Relaxed crystal structures

GeSi2S6 (C2/c), relaxed in r2SCAN:
{"group": "C2/c", "cell": {"a": 12.438, "b": 12.749, "c": 5.824, "beta": 116.71}, "sites": [["Ge", "4e", 0, 0.2118, 0.25], ["Si", "8f", 0.2203, 0.4191, 0.3531], ["S", "8f", 0.0993, 0.1031, 0.5835], ["S", "8f", 0.1194, 0.2913, 0.1137], ["S", "8f", 0.1698, 0.4324, 0.6561]]}

GeSi2Se6 (C2/c), relaxed in r2SCAN:
{"group": "C2/c", "cell": {"a": 13.186, "b": 13.466, "c": 6.122, "beta": 116.88}, "sites": [["Ge", "4e", 0, 0.2069, 0.25], ["Si", "8f", 0.2155, 0.4185, 0.3504], ["Se", "8f", 0.1014, 0.0959, 0.5865], ["Se", "8f", 0.1208, 0.2853, 0.1108], ["Se", "8f", 0.1594, 0.4311, 0.6509]]}
